Relaxed structures: Im-3m Na(110) on I4/mmm Li2CN2(101)

4 cells of Na(110) on 3 of Li2CN2(101), with [1-11] along [1-3-1]; the film is strained by +4.9% and −0.7% in the plane and −1.5% along its normal. The learned potential PET-MAD placed the film on the substrate, for up to three pairs of terminations. DFT then relaxed up to 6 Å on each side of the interface, with the rest of the substrate held and the rest of the film rigid, and the same atoms of each slab alone.

The interface (C18Li36N36Na16), relaxed in r2SCAN+rVV10:
106
Lattice="5.4528 4.7268 0 -5.4528 4.7268 0 0 0 43.2" pbc="T T F"
Li -1.818 4.276 6.996
Li 1.818 4.276 6.996
Li 0 9.003 6.996
N -3.633 3.525 7.288
N 0.003 3.525 7.288
N 3.638 3.525 7.288
C 0.001 2.38 7.714
C -1.817 7.107 7.714
C 1.818 7.107 7.714
N 0 1.228 8.149
N -1.818 5.955 8.149
N 1.818 5.955 8.149
Li -3.634 5.126 8.55
Li 0.001 5.126 8.55
Li 3.636 5.126 8.55
Li -0.003 1.141 10.21
Li -1.82 5.868 10.21
Li 1.815 5.868 10.21
N -3.637 4.996 10.602
N -0.001 4.996 10.602
N 3.634 4.997 10.602
C -3.636 3.862 11.063
C -0.001 3.862 11.063
C 3.634 3.862 11.063
N 0 2.727 11.523
N -1.818 7.453 11.523
N 1.818 7.453 11.523
Li -1.818 1.848 11.889
Li 1.818 1.848 11.889
Li 0 6.575 11.889
Li 0 2.547 13.567
Li -1.818 7.274 13.567
Li 1.818 7.274 13.567
N -1.818 1.669 13.933
N 1.818 1.669 13.933
N 0 6.396 13.933
C -3.635 5.26 14.406
C 0 5.26 14.406
C 3.635 5.26 14.406
N -3.635 4.124 14.879
N 0 4.124 14.879
N 3.635 4.124 14.879
Li -1.818 3.246 15.245
Li 1.818 3.246 15.245
Li 0 7.973 15.245
Li -3.635 3.945 16.923
Li 0 3.945 16.923
Li 3.635 3.945 16.923
N -1.818 3.067 17.289
N 1.818 3.067 17.289
N 0 7.794 17.289
C -1.818 1.931 17.762
C 1.818 1.931 17.762
C 0 6.658 17.762
N -3.635 5.522 18.235
N 0 5.522 18.235
N 3.635 5.522 18.235
Li -1.818 4.644 18.601
Li 1.818 4.644 18.601
Li 0 9.371 18.601
Li -3.635 5.343 20.278
Li 0 5.343 20.278
Li 3.635 5.343 20.278
N -1.816 4.471 20.644
N 0 9.196 20.644
N 1.817 4.477 20.655
C -1.814 3.335 21.108
C 1.823 3.335 21.107
C -0.007 8.062 21.114
N -1.812 2.199 21.574
N 1.829 2.194 21.56
N -0.011 6.928 21.585
Li 0.003 1.334 21.934
Li 1.816 6.079 21.947
Li -1.813 6.042 21.956
Li 1.827 2.023 23.592
Li -1.799 2.058 23.631
Li -0.017 6.78 23.643
N 0.013 1.186 23.979
N -1.822 5.898 24.032
N 1.819 5.993 24.014
C -0.015 0.051 24.449
C 1.816 4.819 24.383
C -1.787 4.756 24.491
N 1.812 3.66 24.778
N -1.758 3.618 24.948
N -0.039 8.374 24.929
Li 0.068 2.806 25.19
Li -1.862 7.576 25.189
Li 1.819 7.637 25.195
Na 1.398 4.924 27.428
Na -0.148 8.728 27.541
Na -1.661 3.007 27.706
Na -3.013 6.292 28.048
Na 3.226 4.579 30.349
Na -0.653 5.779 30.33
Na -3.59 3.479 30.442
Na 0.378 2.275 30.456
Na -1.52 2.873 33.292
Na 1.206 5.237 33.292
Na -2.884 6.418 33.292
Na -0.157 8.782 33.292
Na 0.525 2.287 36.203
Na -3.565 3.468 36.203
Na 3.251 4.65 36.203
Na -0.839 5.831 36.203

The strained slab of Im-3m Na(110) alone (Na16), relaxed in r2SCAN+rVV10:
16
Lattice="5.4528 4.7268 0 -5.4528 4.7268 0 0 0 22.4" pbc="T T F"
Na -1.505 2.853 6.933
Na 1.221 5.216 6.93
Na -2.865 6.398 6.932
Na -0.14 8.761 6.934
Na 0.539 2.263 9.697
Na -3.548 3.45 9.699
Na 3.263 4.628 9.697
Na -0.82 5.81 9.698
Na -1.5 2.871 12.636
Na 1.227 5.234 12.636
Na -2.863 6.416 12.636
Na -0.136 8.779 12.636
Na 0.545 2.284 15.547
Na -3.544 3.466 15.547
Na 3.272 4.647 15.547
Na -0.818 5.829 15.547
